Relaxed structures: Ba4SnP

Films of Ba4SnP with (101) faces were cut to different thicknesses. Each has the bulk's composition, and bare surfaces. Indices refer to the conventional cell of the ordered crystal (P4/mmm). The in-plane lattice was held at the bulk's, and all atoms relaxed.

The (101) surface of Ba4SnP (P4/mmm), 4.6 Å film, relaxed in r2SCAN:
6
Lattice="9.8419 0 0 0 5.6826 0 0 0 15.4497" pbc="T T F"
Ba 0.159 0 6.441
Ba 4.758 2.841 6.377
Sn 6.57 0 7.725
P 1.649 2.841 7.725
Ba 3.139 0 9.009
Ba 8.382 2.841 9.072

The (101) surface of Ba4SnP (P4/mmm), 4.6 Å film, relaxed in PBEsol:
6
Lattice="9.6653 0 0 0 5.5729 0 0 0 15.4497" pbc="T T F"
Ba 4.657 2.786 6.402
Ba 0.175 0 6.465
Sn 6.452 0 7.725
P 1.619 2.786 7.725
Ba 3.063 0 8.984
Ba 8.247 2.786 9.047

The (101) surface of Ba4SnP (P4/mmm), 9.1 Å film, relaxed in r2SCAN:
12
Lattice="9.8419 0 0 0 5.6826 0 0 0 20.003" pbc="T T F"
Ba 4.713 2.841 6.366
Ba 0.154 0 6.749
Sn 6.484 0 7.495
P 1.686 2.841 7.712
Ba 3.166 0 8.949
Ba 8.342 2.841 8.931
Ba 6.702 0 11.054
Ba 1.526 2.841 11.072
P 8.181 2.841 12.291
Sn 3.384 0 12.508
Ba 9.714 0 13.254
Ba 5.155 2.841 13.637

The (101) surface of Ba4SnP (P4/mmm), 9.1 Å film, relaxed in PBEsol:
12
Lattice="9.6653 0 0 0 5.5729 0 0 0 20.003" pbc="T T F"
Ba 4.611 2.786 6.45
Ba 0.182 0 6.774
Sn 6.401 0 7.522
P 1.637 2.786 7.761
Ba 3.135 0 8.976
Ba 8.171 2.786 8.956
Ba 6.556 0 11.027
Ba 1.52 2.786 11.047
P 8.054 2.786 12.242
Sn 3.29 0 12.481
Ba 9.508 0 13.229
Ba 5.08 2.786 13.553

The (101) surface of Ba4SnP (P4/mmm), 13.7 Å film, relaxed in r2SCAN:
18
Lattice="9.8419 0 0 0 5.6826 0 0 0 24.5564" pbc="T T F"
Ba 4.734 2.841 6.331
Ba 0.161 0 6.615
Sn 6.535 0 7.49
P 1.657 2.841 7.624
Ba 3.194 0 8.815
Ba 8.283 2.841 8.89
Ba 1.508 2.841 11.026
Ba 6.718 0 11.183
Sn 3.298 0 12.278
P 8.219 2.841 12.278
Ba 9.72 0 13.373
Ba 5.088 2.841 13.531
Ba 3.402 0 15.742
Ba 8.155 2.841 15.667
P 4.939 2.841 16.932
Sn 0.061 0 17.067
Ba 6.435 0 17.941
Ba 1.862 2.841 18.225

The (101) surface of Ba4SnP (P4/mmm), 13.7 Å film, relaxed in PBEsol:
18
Lattice="9.6653 0 0 0 5.5729 0 0 0 24.5564" pbc="T T F"
Ba 4.627 2.786 6.442
Ba 0.181 0 6.7
Sn 6.435 0 7.555
P 1.614 2.786 7.714
Ba 3.153 0 8.872
Ba 8.123 2.786 8.959
Ba 1.479 2.786 11.042
Ba 6.603 0 11.189
Sn 3.239 0 12.278
P 8.071 2.786 12.278
Ba 9.54 0 13.367
Ba 4.998 2.786 13.514
Ba 8.019 2.786 15.597
Ba 3.325 0 15.684
P 4.863 2.786 16.842
Sn 0.042 0 17.002
Ba 6.297 0 17.857
Ba 1.85 2.786 18.115

The (101) surface of Ba4SnP (P4/mmm), 18.2 Å film, relaxed in r2SCAN:
24
Lattice="9.8419 0 0 0 5.6826 0 0 0 29.1097" pbc="T T F"
Ba 4.726 2.841 6.27
Ba 0.171 0 6.595
Sn 6.528 0 7.429
P 1.669 2.841 7.599
Ba 3.201 0 8.789
Ba 8.293 2.841 8.834
Ba 1.504 2.841 10.994
Ba 6.728 0 11.105
P 8.194 2.841 12.217
Sn 3.335 0 12.268
Ba 9.757 0 13.279
Ba 5.052 2.841 13.488
Ba 8.114 2.841 15.622
Ba 3.408 0 15.83
Sn 9.83 0 16.842
P 4.972 2.841 16.892
Ba 6.437 0 18.005
Ba 1.82 2.841 18.115
Ba 0.123 0 20.321
Ba 4.873 2.841 20.275
P 1.655 2.841 21.511
Sn 6.637 0 21.681
Ba 3.153 0 22.514
Ba 8.44 2.841 22.839

The (101) surface of Ba4SnP (P4/mmm), 18.2 Å film, relaxed in PBEsol:
24
Lattice="9.6653 0 0 0 5.5729 0 0 0 29.1097" pbc="T T F"
Ba 4.615 2.786 6.423
Ba 0.191 0 6.716
Sn 6.427 0 7.537
P 1.62 2.786 7.73
Ba 3.158 0 8.886
Ba 8.127 2.786 8.943
Ba 1.477 2.786 11.048
Ba 6.608 0 11.161
P 8.051 2.786 12.25
Sn 3.267 0 12.304
Ba 9.569 0 13.307
Ba 4.971 2.786 13.51
Ba 7.958 2.786 15.6
Ba 3.36 0 15.803
Sn 9.663 0 16.806
P 4.878 2.786 16.86
Ba 6.322 0 17.949
Ba 1.788 2.786 18.062
Ba 0.106 0 20.223
Ba 4.803 2.786 20.167
P 1.644 2.786 21.38
Sn 6.503 0 21.573
Ba 3.073 0 22.393
Ba 8.315 2.786 22.686
